Relaxed surfaces of K2O2H4C (P-1)

Miller indices refer to the conventional cell with roughly a = 10.8 Å, b = 10.8 Å, c = 7.7 Å, alpha = 90.0°, beta = 90.0°, gamma = 120.0°. A slab's termination, or an adsorbate's site, needn't be the most stable one. Unless it was free, the lattice is the bulk crystal's, which may come from another functional.

A (010) slab (12 C, 48 H, 24 K and 24 O atoms), relaxed in r2SCAN+rVV10 with the first 58 atoms held:
108
Lattice="7.5406 0 0 0.2216 10.3485 0 0 0 34.0775" pbc="T T F"
H 2.69 0.546 12.548
H 6.295 0.591 12.526
K 2.882 3.331 12.525
K 6.652 3.352 12.498
O 1.014 7.308 13.052
O 4.786 7.314 13.051
H 0.984 8.046 13.67
H 4.77 8.05 13.672
O 1.003 3.95 14.431
O 4.788 3.959 14.426
H 6.95 0.443 14.476
H 4.388 0.573 14.534
K 2.898 5.913 14.544
K 6.672 5.923 14.541
H 1.863 0.552 14.552
H 0.96 3.022 14.686
H 4.775 3.033 14.688
H 3.356 8.995 15.509
H 5.861 8.972 15.519
C 6.915 0.349 15.57
C 1.884 0.38 15.638
C 4.399 0.373 15.616
H 0.871 8.971 15.663
H 6.892 1.378 15.958
C 3.363 9.975 16.004
C 5.879 9.968 15.983
H 1.901 1.376 16.102
H 4.406 1.354 16.112
C 0.847 9.999 16.05
H 2.987 7.316 16.933
H 6.802 7.326 16.935
K 1.091 4.425 17.08
K 4.865 4.436 17.077
H 3.374 9.776 17.086
H 5.899 9.796 17.069
H 0.813 9.905 17.144
O 2.974 6.389 17.195
O 6.759 6.398 17.19
H 2.992 2.298 17.949
H 6.779 2.302 17.951
O 2.977 3.035 18.57
O 6.748 3.041 18.569
K 1.111 6.996 19.122
K 4.881 7.018 19.095
H 1.467 9.757 19.095
H 5.072 9.802 19.073
O 1.301 9.528 20.015
O 5.047 9.544 20.001
K 1.091 3.993 20.309
K 4.868 3.975 20.279
K 2.968 1.143 20.495
K 6.745 1.125 20.464
O 3.01 5.922 20.773
O 6.756 5.938 20.759
H 2.985 5.664 21.701
H 6.59 5.709 21.679
K 3.176 8.448 21.678
K 6.946 8.47 21.652
H 2.697 1.773 7.436
H 6.491 1.774 7.434
K 1.042 9.62 7.92
K 4.812 9.625 7.915
O 2.702 1.088 8.111
O 6.479 1.089 8.109
H 2.932 7.428 8.84
H 6.734 7.431 8.835
O 2.916 8.233 9.37
O 6.691 8.233 9.366
K 0.828 1.896 9.932
K 4.595 1.914 9.911
H 1.082 4.65 9.935
H 4.814 4.667 9.936
O 0.999 4.429 10.869
O 4.761 4.44 10.871
K 4.8 9.21 11.118
K 1.025 9.232 11.153
K 2.892 6.365 11.35
K 6.667 6.364 11.339
O 2.722 0.794 11.617
O 6.466 0.806 11.602
O 1.08 2.089 22.229
O 4.857 2.069 22.21
H 1.048 2.85 22.817
H 4.863 2.833 22.793
H 4.864 4.763 23.2
H 7.345 4.53 23.317
H 2.412 4.504 23.35
O 5.068 9.233 23.512
O 1.299 9.258 23.507
K 2.965 0.722 23.699
K 6.729 0.715 23.697
H 1.114 6.579 23.738
H 3.574 6.702 23.979
H 6.17 6.701 23.95
H 1.289 8.618 24.224
H 5.046 8.597 24.232
C 2.368 4.959 24.35
C 4.874 5.025 24.266
C 7.382 4.964 24.326
C 1.105 5.777 24.486
C 3.612 5.79 24.587
C 6.139 5.794 24.567
H 4.88 4.074 24.819
H 7.393 4.112 25.022
H 2.349 4.119 25.059
H 1.097 6.273 25.465
H 3.633 6.127 25.63
H 6.127 6.14 25.608

A (1-10) slab (12 C, 48 H, 24 K and 24 O atoms), relaxed in r2SCAN+rVV10 with the first 58 atoms held:
108
Lattice="7.5406 0 0 -0.0732 10.5423 0 0 0 33.7528" pbc="T T F"
K 4.794 8.634 12.332
K 1.018 8.617 12.363
H 0.984 5.851 12.587
H 4.77 5.851 12.592
O 2.974 1.968 12.898
O 6.759 1.977 12.903
H 2.987 2.655 13.572
H 6.802 2.659 13.582
H 3.356 4.725 14.323
H 5.861 4.705 14.309
O 2.937 9.172 14.268
O 6.683 9.193 14.274
K 1.111 0.596 14.381
K 4.881 0.63 14.387
H 0.871 4.579 14.379
H 2.912 8.238 14.504
H 6.516 8.28 14.532
C 3.363 4.781 15.421
C 5.879 4.796 15.404
H 7.171 6.513 15.371
C 0.847 4.753 15.464
H 2.084 6.501 15.504
H 4.61 6.527 15.513
H 3.374 3.742 15.784
H 5.899 3.768 15.793
C 7.136 5.516 15.833
H 0.813 3.757 15.926
C 2.105 5.473 15.893
C 4.62 5.488 15.876
H 1.467 1.99 16.765
H 5.072 2.031 16.793
H 7.113 5.69 16.918
K 3.103 9.639 16.91
K 6.873 9.673 16.915
O 1.301 1.077 17.022
O 5.047 1.097 17.029
H 4.628 5.544 16.974
H 2.122 5.564 16.988
H 1.181 7.611 17.714
H 4.997 7.614 17.724
O 1.224 8.292 18.394
O 5.009 8.301 18.399
H 3.214 4.418 18.705
H 7 4.418 18.709
K 6.966 1.652 18.934
K 3.189 1.635 18.965
O 3.198 4.245 19.652
O 6.969 4.248 19.657
K 1.312 6.228 20.12
K 5.086 6.236 20.128
K 3.119 9.168 20.154
K 6.893 9.176 20.161
O 1.309 0.613 20.624
O 5.08 0.617 20.629
K 1.312 3.21 21.348
K 5.089 3.227 21.316
H 1.278 0.443 21.572
H 5.065 0.443 21.577
H 1.007 6.998 7.445
H 4.773 7 7.451
K 2.887 4.488 7.901
K 6.657 4.488 7.902
O 1.005 6.297 8.103
O 4.774 6.297 8.107
H 0.938 2.322 8.772
H 4.706 2.32 8.776
O 1.013 3.1 9.335
O 4.784 3.099 9.339
H 2.894 9.854 9.76
H 6.693 9.856 9.758
K 2.89 7.08 9.919
K 6.664 7.081 9.915
O 2.907 9.676 10.707
O 6.682 9.677 10.705
K 1.096 1.094 11.169
K 4.868 1.098 11.174
K 2.895 4.043 11.153
K 6.666 4.043 11.154
O 1.009 6.001 11.635
O 4.781 6.005 11.64
O 3.201 7.123 21.918
O 6.962 7.14 21.933
H 3.247 7.861 22.535
H 6.978 7.876 22.553
H 3.013 9.828 22.99
H 0.571 9.627 23.107
H 5.494 9.598 23.122
O 3.2 3.94 23.186
O 6.972 3.96 23.18
H 6.867 1.151 23.382
K 1.319 5.767 23.386
K 5.084 5.756 23.394
H 1.815 1.291 23.642
H 4.387 1.274 23.6
H 3.202 3.263 23.869
H 6.968 3.276 23.856
C 3.025 10.165 24.034
C 0.519 10.119 24.089
C 5.535 10.113 24.093
C 6.869 0.4 24.183
C 1.838 0.412 24.298
C 4.362 0.412 24.278
H 3.029 9.257 24.654
H 0.494 9.309 24.831
H 5.555 9.32 24.853
H 6.868 0.959 25.127
H 1.848 0.804 25.323
H 4.353 0.829 25.293

A (100) slab (12 C, 48 H, 24 K and 24 O atoms), relaxed in r2SCAN+rVV10 with the first 57 atoms held:
108
Lattice="7.5406 0 0 0.2948 10.4866 0 0 0 33.7929" pbc="T T F"
K 1.091 3.268 12.607
K 4.865 3.27 12.596
H 0.96 0.493 12.663
H 4.775 0.5 12.655
O 3.01 7.222 13.103
O 6.756 7.217 13.082
H 6.59 7.908 13.731
H 2.985 7.906 13.781
O 2.977 3.89 14.548
O 6.748 3.892 14.542
K 4.868 5.84 14.562
K 1.091 5.876 14.56
H 6.892 0.801 14.719
H 4.683 9.652 14.727
H 1.901 0.926 14.791
H 4.406 0.924 14.815
H 7.244 9.538 14.812
H 2.158 9.658 14.754
H 2.992 2.988 14.887
H 6.779 2.992 14.885
C 1.884 0.035 15.434
C 4.399 0.013 15.43
C 7.21 10.448 15.428
C 0.626 0.039 16.272
C 3.437 10.474 16.27
C 5.952 10.452 16.266
H 1.057 7.494 16.815
H 4.843 7.499 16.812
H 5.678 0.829 16.946
H 0.591 0.948 16.888
H 3.429 9.563 16.884
H 5.935 9.561 16.909
H 3.152 0.834 16.973
H 0.944 9.685 16.98
K 2.968 4.647 17.138
K 6.745 4.611 17.14
O 1.088 6.595 17.158
O 4.859 6.597 17.152
H 4.85 2.581 17.919
H 1.246 2.578 17.969
O 1.079 3.27 18.618
O 4.825 3.265 18.597
H 3.06 9.987 19.045
H 6.876 9.993 19.037
K 2.971 7.217 19.103
K 6.745 7.219 19.093
O 3.048 9.763 19.981
O 6.833 9.763 19.971
K 6.725 4.181 20.34
K 4.659 1.242 20.36
K 0.889 1.255 20.392
K 2.955 4.194 20.372
O 1.076 6.16 20.761
O 4.861 6.16 20.751
K 1.164 8.704 21.64
K 4.938 8.706 21.629
H 4.848 5.936 21.688
H 1.023 1.673 7.546
H 4.786 1.675 7.546
K 6.972 9.666 8.049
K 3.202 9.664 8.051
O 1.019 0.991 8.225
O 4.788 0.992 8.223
H 5.215 7.486 8.941
H 1.452 7.482 8.952
O 1.291 8.26 9.497
O 5.059 8.265 9.486
K 2.902 1.792 10.045
K 6.674 1.798 10.037
H 3.006 4.541 10.018
H 6.816 4.545 10.018
O 2.97 4.352 10.962
O 6.75 4.354 10.96
K 3.176 9.243 11.295
K 6.949 9.239 11.279
K 1.106 6.315 11.383
K 4.872 6.303 11.354
O 1.006 0.707 11.725
O 4.787 0.708 11.715
H 1.013 5.973 21.703
O 2.789 2.19 22.2
O 6.539 2.199 22.191
H 6.337 2.958 22.748
H 2.682 2.951 22.78
H 4.677 4.836 23.491
H 7.219 4.84 23.484
H 2.165 4.897 23.468
O 3.05 9.446 23.492
O 6.821 9.449 23.489
K 0.867 0.796 23.643
K 4.639 0.782 23.644
H 7.173 6.59 23.647
H 2.207 6.637 23.692
H 4.681 6.588 23.696
C 4.685 5.638 24.244
C 2.177 5.684 24.235
C 7.199 5.655 24.222
H 3.063 8.789 24.195
H 6.818 8.799 24.199
C 5.949 5.548 25.067
C 0.915 5.6 25.062
C 3.427 5.551 25.077
H 3.407 4.6 25.624
H 5.961 4.605 25.629
H 0.922 4.671 25.647
H 3.439 6.341 25.839
H 5.949 6.348 25.817
H 0.902 6.419 25.791

A (110) slab (12 C, 48 H, 24 K and 24 O atoms), relaxed in r2SCAN+rVV10:
108
Lattice="7.5406 0 0 0.5163 17.9717 0 0 0 26.3575" pbc="T T F"
H 3.424 15.114 7.698
H 7.236 15.107 7.706
H 1.08 0.999 8.203
H 4.849 0.999 8.209
O 3.438 14.929 8.642
K 6.717 3.346 8.66
K 2.942 3.356 8.663
O 7.223 14.922 8.651
O 1.058 1.372 9.09
O 4.827 1.364 9.099
H 1.029 5.787 9.427
H 4.85 5.775 9.413
H 3.351 8.814 9.438
K 1.573 13.238 9.434
K 5.331 13.267 9.406
H 0.818 8.938 9.471
H 5.873 8.957 9.483
O 1.053 4.87 9.718
O 4.834 4.86 9.711
K 1.554 16.625 9.68
K 5.324 16.62 9.692
C 3.348 9.057 10.509
C 0.838 9.126 10.553
C 5.856 9.132 10.567
H 3.341 10.154 10.578
H 0.872 10.218 10.678
H 5.833 10.223 10.707
H 2.047 7.426 11.034
H 4.642 7.423 11.035
K 2.947 1.256 11.1
K 6.717 1.256 11.109
H 7.123 7.481 11.075
C 2.089 8.517 11.146
C 4.605 8.515 11.152
C 7.119 8.574 11.182
H 7.407 11.927 11.414
O 3.414 12.852 11.41
O 7.144 12.853 11.42
H 3.88 12.013 11.475
K 2.946 4.572 11.694
K 6.71 4.55 11.704
O 3.432 16.565 11.693
O 7.225 16.573 11.699
H 2.116 8.718 12.226
H 4.569 8.704 12.233
H 7.125 8.786 12.261
K 1.539 14.647 12.313
K 5.318 14.696 12.342
O 1.069 2.736 12.447
O 4.823 2.726 12.456
H 3.334 16.884 12.597
H 7.21 16.887 12.609
H 1.089 2.071 13.142
H 4.8 2.057 13.148
H 2.962 6.849 13.209
H 6.673 6.835 13.215
H 1.069 9.99 13.748
H 4.945 9.993 13.761
O 2.939 6.18 13.901
O 6.693 6.17 13.911
K 2.96 12.182 14.015
K 6.739 12.23 14.044
H 0.637 0.119 14.097
H 3.193 0.202 14.124
H 5.647 0.187 14.131
K 4.816 4.334 14.664
K 1.052 4.355 14.653
O 1.054 10.304 14.659
O 4.847 10.312 14.664
O 1.135 14.025 14.937
O 4.865 14.025 14.947
H 4.398 14.865 14.882
H 0.871 14.95 14.944
C 0.643 0.332 15.176
C 3.158 0.391 15.206
C 5.673 0.389 15.211
K 1.045 7.65 15.248
H 0.64 1.424 15.282
H 3.12 1.483 15.322
H 5.715 1.48 15.324
K 4.815 7.649 15.258
H 2.446 16.655 15.65
H 7.407 16.66 15.68
H 4.938 16.724 15.779
C 2.422 17.745 15.791
C 4.931 17.82 15.849
C 7.44 17.752 15.805
O 2.928 4.045 16.646
O 6.709 4.035 16.64
K 2.954 10.257 16.666
K 6.724 10.253 16.677
H 4.411 0.092 16.919
H 2.912 3.131 16.944
H 6.733 3.119 16.931
K 6.706 13.64 16.924
H 2.406 17.92 16.874
H 7.461 17.94 16.886
K 2.947 13.611 16.952
O 2.935 7.542 17.258
O 6.704 7.534 17.267
K 4.82 5.55 17.694
K 1.045 5.56 17.698
O 4.841 11.949 17.715
O 1.056 11.955 17.707
H 2.914 7.907 18.149
H 6.682 7.906 18.155
H 1.042 11.77 18.651
H 4.855 11.764 18.659

A (1-20) slab (18 C, 72 H, 36 K and 36 O atoms), relaxed in r2SCAN+rVV10:
162
Lattice="7.5406 0 0 0.1484 18.0691 0 0 0 31.4636" pbc="T T F"
H 1.374 6.25 7.55
H 5.101 6.255 7.548
H 2.913 9.981 8.201
H 6.673 9.973 8.208
O 1.362 6.029 8.486
O 5.119 6.033 8.484
K 1.147 12.305 8.612
K 4.919 12.33 8.618
O 3.06 10.367 9.071
O 6.827 10.356 9.078
K 7.014 4.37 9.224
K 3.249 4.332 9.254
H 2.974 14.707 9.485
H 6.849 14.71 9.465
H 4.931 0.049 9.554
H 2.383 0.096 9.582
H 7.449 0.12 9.602
K 3.231 7.655 9.609
K 7 7.651 9.63
O 3.027 13.778 9.729
O 6.816 13.784 9.725
C 2.415 0.102 10.68
C 4.921 0.054 10.652
C 7.429 0.121 10.7
H 3.779 16.405 10.828
H 6.369 16.423 10.876
H 4.897 1.11 10.954
H 2.473 1.157 10.982
H 7.392 1.177 11.007
H 1.29 16.479 10.976
H 1.385 2.945 11.105
K 1.163 10.213 11.1
K 4.932 10.216 11.078
H 5.428 3.011 11.154
O 1.314 3.901 11.198
O 5.125 3.923 11.207
C 1.3 17.548 11.227
C 3.809 17.454 11.151
C 6.33 17.478 11.177
O 1.356 7.577 11.616
O 5.097 7.584 11.624
K 1.155 13.43 11.706
K 4.927 13.461 11.688
K 3.239 5.623 12.204
K 7.01 5.68 12.241
H 3.824 17.435 12.249
H 6.303 17.479 12.275
H 1.311 17.618 12.323
H 1.507 7.873 12.52
H 5.121 7.872 12.544
O 3.049 11.621 12.534
O 6.803 11.631 12.525
H 1.203 15.728 13.119
H 4.97 15.754 13.107
H 3.097 10.925 13.199
H 6.775 10.922 13.178
H 3.05 0.937 13.486
H 6.889 0.93 13.487
K 1.148 3.182 13.825
K 4.919 3.173 13.824
O 1.193 15.089 13.837
O 4.963 15.112 13.823
O 3.002 1.217 14.406
O 6.787 1.223 14.398
H 0.829 8.096 14.599
H 3.379 8.096 14.603
H 5.882 8.079 14.642
K 3.081 13.339 14.658
K 6.842 13.339 14.655
O 3.036 4.873 14.78
O 6.809 4.878 14.798
H 2.962 5.816 14.956
H 6.744 5.82 14.986
H 2.101 10.18 15.115
K 3.08 16.653 15.104
K 6.857 16.651 15.092
H 4.63 10.185 15.155
H 7.129 10.192 15.169
C 0.848 8.516 15.615
C 3.364 8.517 15.619
C 5.879 8.514 15.651
C 2.105 9.331 15.813
C 4.62 9.328 15.844
C 7.136 9.329 15.849
H 0.855 7.653 16.294
H 3.354 7.66 16.309
H 5.882 7.665 16.348
K 1.127 1.194 16.372
K 4.904 1.192 16.36
H 1.239 12.025 16.477
H 5.022 12.029 16.508
O 1.174 12.967 16.666
O 4.948 12.972 16.684
K 1.142 4.506 16.808
K 4.903 4.506 16.805
H 2.102 9.766 16.822
H 4.605 9.749 16.86
H 7.155 9.749 16.864
O 1.197 16.622 17.065
O 4.982 16.628 17.057
O 3.021 2.733 17.64
O 6.791 2.756 17.626
K 3.065 14.672 17.639
K 6.835 14.663 17.638
H 1.094 16.915 17.976
H 4.934 16.908 17.977
H 6.78 2.117 18.345
H 1.209 6.923 18.286
H 4.886 6.92 18.265
H 3.013 2.091 18.357
O 1.18 6.214 18.938
O 4.935 6.224 18.929
H 2.863 9.973 18.92
H 6.477 9.972 18.943
H 6.673 0.227 19.14
H 1.681 0.366 19.189
H 4.16 0.41 19.215
K 0.974 12.165 19.223
K 4.745 12.222 19.259
K 3.057 4.384 19.775
K 6.829 4.415 19.758
O 2.887 10.261 19.839
O 6.628 10.268 19.848
C 6.684 0.297 20.236
C 1.654 0.367 20.286
C 4.174 0.391 20.313
O 2.858 13.922 20.256
O 6.669 13.944 20.266
H 2.556 14.834 20.309
K 3.052 7.629 20.385
K 6.82 7.632 20.363
H 6.599 14.9 20.358
H 6.694 1.366 20.488
H 0.592 16.668 20.457
H 3.087 16.735 20.51
H 5.511 16.688 20.482
H 1.615 1.422 20.588
H 4.205 1.44 20.636
C 0.555 17.724 20.764
C 5.569 17.743 20.784
C 3.063 17.791 20.811
O 1.167 4.061 21.738
O 4.957 4.067 21.735
K 0.983 10.194 21.834
K 4.753 10.19 21.855
H 0.535 17.725 21.862
H 5.601 17.749 21.881
H 3.052 17.796 21.909
H 1.134 3.135 21.999
H 5.009 3.138 21.979
K 0.97 13.475 22.24
K 4.735 13.513 22.209
O 1.157 7.489 22.386
O 4.924 7.478 22.393
K 3.065 5.515 22.845
K 6.837 5.54 22.852
O 2.865 11.812 22.98
O 6.622 11.816 22.978
H 1.311 7.872 23.256
H 5.071 7.864 23.262
H 2.883 11.59 23.916
H 6.61 11.595 23.914
